Relaxed structures: amorphous As27Si20S53

A learned potential made each cell by melting and quenching, and set its density. DFT then relaxed only the atoms.

A cell of the glass (As22S43Si16), relaxed in r2SCAN-D3:
81
Lattice="13.4425 0 0 0 13.4425 0 0 0 13.4425" pbc="T T T"
Si 5.66 5.228 0.3
S 7.801 9.078 0.839
S 12.288 0.364 0.942
S 2.141 9.582 0.86
S 7.625 4.695 1.091
S 13.273 6.871 1.322
Si 8.448 10.975 1.582
S 1.893 2.406 1.662
Si 3.939 2.956 1.769
As 4.467 6.566 1.769
As 1.713 5.749 2.153
As 0.388 8.852 2.206
S 5.197 1.35 2.428
S 10.392 11.036 2.467
As 1.529 0.448 2.849
S 4.412 4.662 3.043
S 7.331 11.72 3.241
As 3.916 13.2 3.356
As 2.078 7.705 3.69
Si 9.304 11.973 4.081
As 0.262 4.805 4.239
S 7.675 7.803 4.211
S 9.924 0.558 4.311
As 5.584 8.717 4.432
As 0.425 1.119 4.832
S 9.709 4.491 4.923
As 7.429 4.243 5.15
S 0.695 6.769 5.233
As 1.707 3.073 5.3
S 13.121 10.799 5.314
As 4.233 2.463 5.543
As 11.371 9.339 5.516
S 4.102 0.241 5.559
S 4.852 6.924 5.617
Si 6.951 6.511 5.755
As 9.416 10.8 6.152
S 5.87 10.11 6.261
Si 9.794 0.737 6.454
S 7.812 1.169 7.143
As 10.071 4.157 7.132
S 11.153 2.197 7.227
Si 0.114 10.248 7.323
S 10.465 12.378 7.375
As 7.672 3.388 7.486
S 2.012 9.296 7.552
As 1.394 3.119 7.731
S 7.727 7.218 7.652
S 11.899 8.974 7.704
Si 6.462 8.938 7.942
As 3.862 2.557 7.971
S 4.417 4.784 7.968
As 2.247 5.384 8.382
S 0.397 11.816 8.779
Si 2.094 10.608 9.232
As 7.411 10.755 9.208
S 4.864 8.366 9.276
S 3.856 11.8 9.37
S 12.088 4.887 10.062
Si 5.233 10.315 10.1
As 2.794 4.551 10.692
S 8.356 9.431 10.828
S 1.387 2.715 11.003
S 1.912 9.343 10.966
S 11.919 0.39 11.178
S 8.937 3.701 11.313
Si 0.091 4.265 11.543
Si 10.715 4.782 11.664
S 6.358 6.121 11.885
S 1.406 5.809 12.052
S 5.278 10.376 12.237
S 1.662 12.623 12.427
S 9.932 6.547 12.514
Si 7.397 10.241 12.529
Si 8.171 5.305 12.591
Si 1.242 10.508 12.626
S 12.533 10.648 12.735
Si 13.008 12.71 12.673
As 11 1.406 12.921
S 12.059 3.779 13.115
S 4.58 3.442 13.229
S 8.22 12.114 13.232

A cell of the glass (As22S43Si16), relaxed in r2SCAN-D3:
81
Lattice="13.4425 0 0 0 13.4425 0 0 0 13.4425" pbc="T T T"
As 1.352 2.513 0.017
As 12.618 1.452 0.379
S 3.478 8.445 0.403
S 0.602 7.014 0.719
As 2.813 0.712 0.828
S 11.997 3.468 1.235
As 6.678 7.71 1.193
As 8.567 2.264 1.321
S 9.492 0.179 1.398
S 8.873 7.876 1.645
Si 1.945 8.187 1.879
As 1.595 3.685 2.182
As 13.041 0.339 2.5
As 3.7 2.326 2.47
As 5.703 9.389 2.727
S 1.298 10.059 2.672
As 10.413 3.123 2.786
As 5.992 6.119 3.055
As 10.711 0.673 3.271
As 8.999 9.356 3.298
S 11.291 9.437 3.279
S 7.902 4.969 3.454
S 11.833 7.478 3.54
S 2.463 7.2 3.681
As 0.425 2.243 3.832
As 2.602 1.114 4.317
Si 1.994 9.138 4.463
As 5.983 8.007 4.561
S 5.477 2.687 5.236
Si 8.53 5.823 5.3
S 3.594 10.2 5.376
As 8.766 8.177 5.507
As 11.164 7.381 5.723
S 10.516 5.202 5.806
S 8.666 2.271 5.895
Si 3.442 2.627 5.915
S 2.457 4.531 6.216
S 0.733 8.979 6.169
Si 6.926 3.237 6.723
S 11.854 1.72 6.893
S 7.138 5.36 6.879
As 2.687 9.328 7.291
S 11.151 11.542 7.457
As 12.773 13.138 7.465
Si 9.899 1.999 7.652
S 3.143 1.865 7.889
Si 2.712 3.913 8.25
S 2.105 11.274 8.289
S 6.302 2.52 8.625
S 9.792 8.557 8.816
S 9.116 0.473 8.896
S 9.644 3.655 8.987
S 4.136 5.252 9.143
S 7.353 11.046 9.215
Si 11.751 11.248 9.497
Si 8.17 2.25 9.63
S 11.901 6.072 9.684
S 12.988 9.503 9.681
S 4.745 12.93 9.738
S 12.876 13.045 9.741
S 1.225 3.983 9.775
Si 3.407 11.282 9.947
Si 11.448 8.077 10.109
S 4.454 9.411 10.135
Si 8.851 9.888 10.149
Si 2.606 5.398 10.593
S 1.713 7.319 10.832
Si 6.269 10.269 10.885
S 10.297 11.177 11.068
S 7.673 8.831 11.58
S 7.613 2.265 11.658
S 2.559 11.805 11.84
Si 4.481 12.787 11.851
As 11.489 5.743 11.961
S 11.056 7.961 12.196
S 9.338 5.112 12.319
As 9.636 2.856 12.554
S 3.326 5.147 12.591
S 6.029 11.523 12.6
S 4.53 1.183 12.848
Si 2.283 6.997 12.846

A cell of the glass (As22S43Si16), relaxed in r2SCAN-D3:
81
Lattice="13.4425 0 0 0 13.4425 0 0 0 13.4425" pbc="T T T"
As 4.821 8.484 0.012
S 13.015 3.692 0.162
S 9.789 2.606 0.398
As 11.856 1.691 0.52
S 11.29 7.863 0.488
S 3.782 13.06 0.452
Si 4.352 1.693 0.623
As 9.6 9.36 0.659
Si 1.48 3.195 0.91
S 1.297 7.787 0.914
As 10.684 11.57 1.237
As 13.053 10.99 1.411
As 12.843 8.551 1.956
S 1.494 1.482 2.218
S 2.115 4.678 2.311
Si 9.799 2.42 2.513
S 4.778 2.362 2.619
S 11.676 1.481 2.77
As 2.274 11.64 3.055
Si 2.798 2.876 3.231
S 3.326 9.573 3.24
S 8.216 1.297 3.403
S 9.584 4.237 3.611
S 0.073 11.436 3.602
S 6.393 10.779 4.172
S 10.69 8.644 4.713
Si 8.349 2.928 4.765
As 13.155 5.451 4.833
Si 4.369 10.494 4.836
S 3.225 12.292 5.023
As 0.327 3.078 5.249
S 2.619 3.011 5.323
S 0.736 8.657 5.434
S 6.541 3.773 5.487
As 1.787 6.638 5.524
S 9.304 11.822 5.68
Si 7.366 10.987 6.055
Si 12.22 8.28 6.199
Si 9.895 9.857 6.282
S 4.378 9.171 6.528
S 9.242 2.394 6.642
As 12.042 6.075 7.014
S 7.999 9.156 6.982
S 6.145 12.182 7.323
Si 7.591 3.537 7.35
S 11.532 9.742 7.641
As 1.126 0.722 7.718
As 13.395 2.968 7.732
Si 0.886 6.21 7.686
S 8.136 5.37 8.287
As 4.958 10.454 8.32
S 1.526 4.357 8.56
S 2.878 11.319 8.555
S 3.047 1.327 8.675
S 6.405 2.694 8.905
S 1.612 7.744 8.968
As 10.142 0.297 9.39
Si 6.681 4.664 9.68
S 4.922 5.87 9.757
As 13.321 13.129 9.759
Si 3.164 12.992 9.855
As 13.007 1.98 10.461
S 10.816 2.073 10.543
S 5.196 12.976 10.512
As 0.326 7.329 10.787
As 7.768 11.134 11.071
S 1.615 13.002 11.291
S 13.36 9.546 11.417
As 9.043 13.22 11.479
S 7.283 4.802 11.717
Si 5.72 6.256 11.698
As 9.798 9.83 11.653
S 6.543 8.191 11.998
S 3.353 9.502 11.987
As 11.05 11.913 12.211
Si 1.498 8.572 12.388
Si 5.481 13.045 12.644
S 3.017 2.908 12.884
S 6.238 1.563 13.087
S 6.75 11.409 13.136
S 4.272 6.259 13.246

A cell of the glass (As22S43Si17), relaxed in r2SCAN-D3:
82
Lattice="13.4938 0 0 0 13.4938 0 0 0 13.4938" pbc="T T T"
As 9.715 2.483 0.029
As 3.86 2.269 0.08
As 3.165 4.552 0.165
S 2.491 12 0.516
S 10.384 9.213 0.617
As 5.594 6.735 0.847
Si 10.706 0.512 0.943
As 7.844 1.286 1.244
As 4.903 9.072 1.35
Si 8.871 7.997 1.476
As 8.983 12.583 1.798
S 9.528 6.05 2.028
As 6.306 3.654 2.141
S 3.178 1.854 2.156
S 2.869 8.779 2.311
As 11.699 9.539 2.424
S 11.862 1.374 2.52
S 12.676 7.527 2.772
As 8.47 2.802 3.083
As 6.172 5.956 3.181
S 8.166 8.974 3.251
S 5.924 0.337 3.711
As 4.811 2.358 3.68
S 3.947 5.726 3.701
As 10.896 6.526 3.764
Si 3.476 7.748 4.082
Si 11.384 0.143 4.238
As 9.245 12.668 4.243
As 10.113 8.895 4.302
Si 7.765 1.052 4.524
S 12.938 12.164 4.468
S 1.71 1.265 5.099
S 2.817 11.552 5.106
S 5.007 8.811 5.153
As 1.401 3.561 5.354
S 1.849 8.078 5.429
S 8.592 4.851 5.619
Si 0.1 0.135 5.898
S 11.77 1.237 6.048
Si 3.212 9.637 5.973
As 6.718 3.627 6.195
S 7.709 1.615 6.599
S 3.115 4.093 6.745
S 13.394 3.918 7.017
Si 2.685 12.087 7.158
S 8.117 7.838 7.406
S 4.191 0.07 7.522
Si 8.354 5.706 7.537
S 0.717 12.712 7.745
S 3.159 10.174 8.033
S 11.577 8.763 8.06
Si 1.608 4.228 8.25
S 6.712 4.619 8.287
Si 9.807 7.741 8.678
S 10.072 5.639 8.805
S 1.548 6.051 9.339
Si 4.849 13.341 9.52
S 1.84 2.852 9.838
S 6.453 11.941 9.769
S 5.521 1.815 9.87
S 11.753 11.574 9.919
S 10.272 0.829 10.014
Si 11.373 9.49 10.057
S 9.462 8.737 10.546
S 3.194 12.685 10.763
Si 2.064 4.699 10.935
As 9.117 2.445 11.114
As 0.952 10.022 11.063
S 12.747 8.582 11.413
Si 10.643 12.751 11.35
S 4.036 5.106 11.606
Si 7.089 12.803 11.603
As 6.833 1.672 11.726
S 8.9 11.828 12.198
As 4.308 9.311 12.38
Si 3.97 11.687 12.486
S 2.138 8.681 12.574
S 0.96 4.757 12.704
S 12.004 13.041 12.977
S 5.843 12.262 13.306
S 7.456 7.72 13.415
As 0.901 10.54 13.481

A cell of the glass (As22S43Si16), relaxed in r2SCAN-D3:
81
Lattice="13.4425 0 0 0 13.4425 0 0 0 13.4425" pbc="T T T"
S 5.389 3.054 0.006
S 9.459 5.073 0.19
S 5.169 10.248 0.28
Si 10.309 7.04 0.408
Si 9.774 10.055 0.427
S 11.281 0.563 0.647
S 2.022 1.948 0.691
S 11.891 10.151 0.682
As 1.081 4.027 0.756
S 8.488 11.737 0.88
Si 11.299 4.571 1.118
S 12.06 6.536 1.539
S 9.052 8.363 1.52
S 2.991 7.982 1.827
Si 3.699 9.987 1.812
S 1.975 11.246 1.758
Si 9.644 13.293 1.8
S 8.186 1.451 2.003
As 5.093 7.105 2.084
S 4.552 4.986 2.66
S 11.166 3.373 2.896
S 8.112 4.827 3.209
Si 9.095 2.933 3.294
S 4.597 10.761 3.599
S 10.596 12.676 3.614
Si 2.748 11.822 3.673
S 2.915 0.484 3.983
As 6.104 4.973 4.335
S 8.986 12.271 4.857
S 5.771 2.847 4.973
As 9.081 10.008 5.046
S 9.276 2.134 5.268
S 3.411 7.598 5.309
S 1.493 11.359 5.337
S 13.107 0.973 5.544
Si 1.591 0.05 5.596
As 1.172 7.256 5.641
Si 7.496 2.799 6.243
S 6.469 8.089 6.162
S 1.294 5.174 6.529
As 11.711 7.804 6.503
As 12.563 4.488 6.691
As 7.311 10.092 6.803
Si 4.507 8.034 7.042
As 10.607 9.969 7.054
S 7.878 4.641 7.275
S 2.24 0.752 7.495
Si 0.132 1.226 7.622
As 0.366 8.532 7.622
S 7.142 1.501 7.879
S 4.02 9.806 8.154
As 11.458 6.105 8.297
S 13.033 3.112 8.446
S 8.85 9.451 8.367
S 4.271 6.612 8.618
Si 7.723 3.29 8.932
As 12.354 13.136 8.973
As 0.17 6.714 9.341
Si 4.348 8.416 9.747
As 0.735 11.59 9.711
S 9.632 3.033 9.828
As 12.23 10.107 10.151
S 6.298 4.074 10.296
S 6.21 8.738 10.743
As 12.652 1.045 11.043
S 3.783 1.694 10.988
As 12.898 8.077 11.339
S 7.257 0.857 11.353
S 3.049 8.481 11.434
Si 5.773 2.356 11.475
As 10.394 7.658 11.53
S 9.398 9.701 11.794
As 8.913 2.381 11.887
As 10.415 0.322 11.988
As 0.623 12.619 12.016
As 11.932 11.426 12.22
S 2.378 4.694 12.471
Si 4.956 8.536 12.452
Si 3.382 2.826 12.759
S 12.558 3.676 13.09
S 5.579 6.712 13.345

A cell of the glass (As22S43Si16), relaxed in r2SCAN-D3:
81
Lattice="13.4425 0 0 0 13.4425 0 0 0 13.4425" pbc="T T T"
S 7.313 3.323 0.162
Si 8.894 1.9 0.457
S 10.655 4.947 0.49
Si 8.105 9.317 0.52
Si 1.594 11.706 0.545
S 7.698 0.14 0.567
S 3.223 5.106 0.802
S 9.535 10.884 0.753
S 13.255 2.596 0.928
S 4.339 1.675 1.099
S 3.66 11.717 1.097
S 4.116 8.418 1.174
As 12.972 9.782 1.519
Si 11.522 3.48 1.793
Si 5.867 7.347 1.815
S 0.069 11.936 2.025
S 10.017 2.005 2.264
S 7.451 8.659 2.441
As 1.781 5.369 2.529
As 0.759 1.629 2.747
S 0.796 8.676 3.087
S 5.512 5.962 3.381
S 12.102 4.574 3.507
As 2.206 3.326 3.812
As 3.435 6.758 4.014
S 11.318 10.201 4.442
As 13.318 2.984 4.633
Si 13.256 9.374 4.845
S 9.118 4.175 4.939
S 9.137 7.637 5.387
S 1.303 10.695 5.607
S 1.892 0.613 5.71
S 3.06 5.652 5.975
Si 10.806 8.806 5.998
As 7.299 3.402 6.075
S 12.667 7.781 6.157
As 3.868 1.485 6.351
Si 9.07 5.74 6.374
S 7.124 5.393 7.183
S 4.632 12.996 7.393
S 8.116 0.176 7.599
S 10.417 10.199 7.584
S 10.648 5.36 7.775
As 3.92 6.84 7.779
As 0.766 11.149 7.777
As 1.195 0.285 7.931
As 8.319 2.394 8.119
As 1.424 3.927 8.342
As 1.909 8.228 8.469
Si 6.232 0.318 8.585
As 3.022 2.024 8.627
S 2.659 10.373 8.694
As 12.591 1.05 8.767
S 6.156 2.442 8.925
S 8.369 7.767 9.155
Si 9.98 9.165 9.39
Si 9.938 6.369 9.54
Si 2.886 5.445 9.583
S 11.479 7.771 10.084
As 0.424 2.593 10.183
S 6.247 12.724 10.462
As 12.521 4.574 10.708
S 9.68 10.76 10.729
As 2.288 7.466 10.792
S 4.45 8.324 10.848
S 9.07 4.98 10.923
S 3.937 4.328 11.091
As 4.986 0.836 11.507
Si 10.626 3.968 12.028
S 10.2 1.878 12.18
S 0.507 5.378 12.273
As 2.201 3.869 12.639
As 10.654 9.743 12.573
S 6.546 10.015 12.673
S 1.624 13.386 12.67
Si 5.266 8.3 12.798
S 9.357 7.941 12.922
S 1.011 9.805 13.227
Si 3.671 0.019 13.321
S 6.409 6.562 13.335
Si 6.175 1.524 13.431
